Crystal record: Nb5RuSiGe (Pmm2)

This crystal was built from V5RuGe2 (P-4m2; itself a constructed crystal) by replacing V by Nb, then making a 1 + 1 superlattice of Ge and Si (001) planes.

Method
The geometry is from r2SCAN (our DFT code, 500 eV cutoff) under symmetry constraints. Values from the hybrid HSE06 (our DFT code), PBEsol (our DFT code) and the machine-learned potential MACE-MPA-0 follow a separate relaxation.

Computing times, on virtual CPUs of a shared AMD EPYC server
Method | k-points | One run
r2SCAN (our DFT code) | 7×7×7 | 64 s on 1 CPU
r2SCAN (VASP) | 7×7×7 | not given
PBEsol (our DFT code) | 7×7×7 | 45 s on 1 CPU
MS-B86bl (VASP) | 7×7×7 | not given
r2SCAN+D3(BJ)-ATM (our DFT code) | 7×7×7 | 44 s on 1 CPU
N12-SX (VASP) | 6×6×6 | not given
HSE06 (our DFT code) | 7×7×7 | 74 s on 6 CPUs
MACE-MPA-0 | n/a | under 1 s on 1 CPU
One run is the wall time to compute the 8-atom cell from scratch, at fixed geometry with those k-points, plus any analysis of its bands, orbitals and charges, which differs between methods. N12-SX (VASP) takes its exact exchange from every second k-point along each axis.

HSE06 tends to make a metal's bands too wide and its moments too large, so a GGA is often nearer to measurement. The density of states is a broadened average over interpolated bands, and can be 20% or more from the value at the Fermi level itself. The k-mesh alone can make changes of about 3% in the density of states, so its trend here is hardly resolved.

Structure
The crystal is orthorhombic (Pmm2). Its primitive cell in POSCAR format:
Nb5RuSiGe
1.0
0 0 5.0342
5.0624 0 0
0 5.0503 0
Nb Si Ge Ru
5 1 1 1
Direct
0.9986 0 0
0.2514 0.7519 0.5
0.7477 0.5 0.2515
0.2514 0.2481 0.5
0.7477 0.5 0.7485
0.756 0 0.5
0.2449 0.5 0
0.5024 0 0

Properties
Property | r2SCAN | HSE06 | PBEsol | MACE-MPA-0
Formation energy (eV/atom) | −0.465 | −0.541 | −0.466 | −0.362
Volume per atom (Å³) | 16.09 | 15.89 | 15.76 | 16.34
Bulk modulus (GPa) | n/a | n/a | 210 | 203
Density of states within 0.4 eV of E_F (states/eV per atom) | 0.49 | 0.37 | 0.53 | n/a
Shear modulus (GPa) | n/a | n/a | 109 | 79
Debye temperature from elasticity (K) | n/a | n/a | 465 | 401

It has no band gap in r2SCAN, and the states at the Fermi level are mainly Nb d. It has none in N12-SX or HSE06 either.

Stability
At 0 K, PBEsol finds no imaginary vibration at the zone centre.